Relaxed surfaces of Sc4Ni3Ir (Im-3m)

Miller indices refer to the conventional cell with roughly a = 6.3 Å. A slab's termination, or an adsorbate's site, needn't be the most stable one. Unless it was free, the lattice is the bulk crystal's, which may come from another functional.

A (110) slab (3 Ir, 9 Ni and 12 Sc atoms), relaxed in r2SCAN with the first 8 atoms held:
24
Lattice="5.4879 0 0 -1.8293 5.174 0 0 0 26.1021" pbc="T T F"
Ir 0 0 11.931
Sc 2.744 0 11.931
Sc -0.915 2.587 11.931
Ni 1.829 2.587 11.931
Sc 0.915 1.294 14.171
Ni 3.659 1.294 14.171
Ni 0 3.881 14.171
Sc 2.744 3.881 14.171
Sc 2.744 0 7.382
Sc -0.915 2.587 7.382
Ir 1.829 2.587 7.591
Ni 0 0 7.744
Ni 3.71 1.257 9.643
Ni -0.052 3.917 9.643
Sc 0.927 1.311 9.688
Sc 2.732 3.863 9.688
Sc 2.744 0 16.398
Sc -0.915 2.587 16.398
Ir 1.829 2.587 16.444
Ni 0 0 16.516
Ni 3.688 1.273 18.386
Ni -0.029 3.901 18.386
Sc 0.914 1.293 18.684
Sc 2.744 3.881 18.684

A (211) slab (4 Ir, 12 Ni and 16 Sc atoms), relaxed in r2SCAN:
32
Lattice="5.4879 0 0 0 8.9617 0 0 0 25.248" pbc="T T F"
Sc 4.797 2.263 7.529
Ni 2.044 2.197 7.963
Sc 2.807 4.573 8.65
Sc 2.852 8.875 8.736
Ir 0.054 4.333 8.867
Ni 0.078 0.275 8.982
Sc 0.73 6.732 9.845
Ni 3.716 2.164 9.96
Sc 1.002 2.269 10.195
Ni 3.523 6.692 10.18
Sc 4.548 4.448 11.315
Ni 1.87 4.599 11.267
Ir 1.846 8.903 11.305
Sc 4.575 8.954 11.371
Ni 5.48 6.669 12.475
Sc 2.688 6.703 12.592
Sc 2.8 2.222 12.657
Ni 0.008 2.188 12.773
Ir 3.642 4.422 13.943
Sc 0.913 4.473 13.877
Sc 0.939 8.929 13.933
Ni 3.618 0.119 13.981
Ni 1.965 2.211 15.068
Sc 4.486 6.75 15.053
Ni 1.772 6.645 15.288
Sc 4.758 2.251 15.403
Ni 5.41 4.756 16.266
Ir 5.433 8.813 16.381
Sc 2.636 4.395 16.512
Sc 2.681 0.092 16.598
Ni 3.444 6.678 17.285
Sc 0.691 6.744 17.719

A (321) slab (7 Ir, 21 Ni and 28 Sc atoms), relaxed in r2SCAN with the first 24 atoms held:
56
Lattice="5.4879 0 0 -1.8293 13.6892 0 0 0 25.9084" pbc="T T F"
Sc 0.915 3.422 10.837
Ni 3.659 3.422 10.837
Ni 0 10.267 10.837
Sc 2.744 10.267 10.837
Ni 1.829 0.978 11.684
Sc 4.573 0.978 11.684
Sc 0.915 7.822 11.684
Ir 3.659 7.822 11.684
Ni 1.829 5.378 12.531
Sc 4.573 5.378 12.531
Sc 0.915 12.222 12.531
Ni 3.659 12.222 12.531
Ir 0 2.933 13.378
Sc 2.744 2.933 13.378
Sc -0.915 9.778 13.378
Ni 1.829 9.778 13.378
Sc 0.915 0.489 14.224
Ni 3.659 0.489 14.224
Ni 0 7.333 14.224
Sc 2.744 7.333 14.224
Sc 0.915 4.889 15.071
Ni 3.659 4.889 15.071
Ir 0 11.734 15.071
Sc 2.744 11.734 15.071
Sc 1.053 6.379 7.523
Sc 2.878 13.271 7.553
Ni 0.109 12.917 7.814
Ni 3.821 6.143 7.854
Sc 4.645 3.793 8.217
Sc 1.038 10.641 8.277
Ir 1.859 4.048 8.422
Ni 3.772 10.964 8.521
Sc 2.574 1.494 9.012
Sc -1.049 8.335 9.048
Ni -0.136 1.416 9.287
Ni 1.695 8.241 9.284
Ni -0.003 5.924 9.924
Ir 1.856 12.724 9.967
Sc 2.765 5.839 10.067
Sc -0.884 12.704 10.076
Sc 0.876 9.273 15.844
Sc 4.466 2.441 15.883
Ni 1.697 2.418 15.978
Ni 3.623 9.307 16.025
Ni 0.146 0.033 16.596
Ir 1.895 6.884 16.704
Sc -0.84 6.809 16.862
Sc 1.068 13.634 16.905
Ni -0.049 4.214 17.339
Ni 1.769 11.002 17.383
Sc -1.024 11.331 17.639
Sc 2.616 4.479 17.703
Ni -0.143 9.018 18.061
Ir 3.401 2.117 18.216
Sc 0.742 1.847 18.395
Sc 2.602 8.739 18.413

A (111) slab (6 Ir, 18 Ni and 24 Sc atoms), relaxed in r2SCAN with the first 24 atoms held:
48
Lattice="8.9617 0 0 4.4808 7.761 0 0 0 26.7904" pbc="T T F"
Ir 4.481 2.587 11.109
Ni 8.962 2.587 11.109
Ni 6.721 6.468 11.109
Ni 11.202 6.468 11.109
Sc 0 0 12.023
Sc 4.481 0 12.023
Sc 2.24 3.881 12.023
Sc 6.721 3.881 12.023
Ni 2.24 1.294 12.938
Ni 6.721 1.294 12.938
Ni 4.481 5.174 12.938
Ir 8.962 5.174 12.938
Sc 4.481 2.587 13.853
Sc 8.962 2.587 13.853
Sc 6.721 6.468 13.853
Sc 11.202 6.468 13.853
Ir 0 0 14.767
Ni 4.481 0 14.767
Ni 2.24 3.881 14.767
Ni 6.721 3.881 14.767
Sc 2.24 1.294 15.682
Sc 6.721 1.294 15.682
Sc 4.481 5.174 15.682
Sc 8.962 5.174 15.682
Ni 4.481 5.127 8.01
Sc 4.481 2.615 8.428
Sc 6.685 6.521 8.402
Sc 11.238 6.521 8.402
Ir 4.481 7.659 9.401
Ni 4.481 0.003 9.451
Ni 2.441 4.052 9.459
Ni 6.521 4.052 9.459
Sc 2.141 1.381 10.12
Sc 6.82 1.381 10.12
Sc 8.962 5.086 10.121
Sc 4.481 5.211 10.354
Ni 6.754 6.525 16.493
Ni 11.17 6.525 16.493
Ni 8.962 2.538 16.612
Ir 4.481 2.566 16.566
Sc 4.481 7.665 17.537
Sc 2.349 3.969 17.572
Sc 6.612 3.969 17.572
Sc 4.481 0.002 17.673
Ni 2.055 1.421 18.081
Ni 6.907 1.421 18.081
Ir 8.962 4.973 18.219
Sc 8.962 2.625 19.173
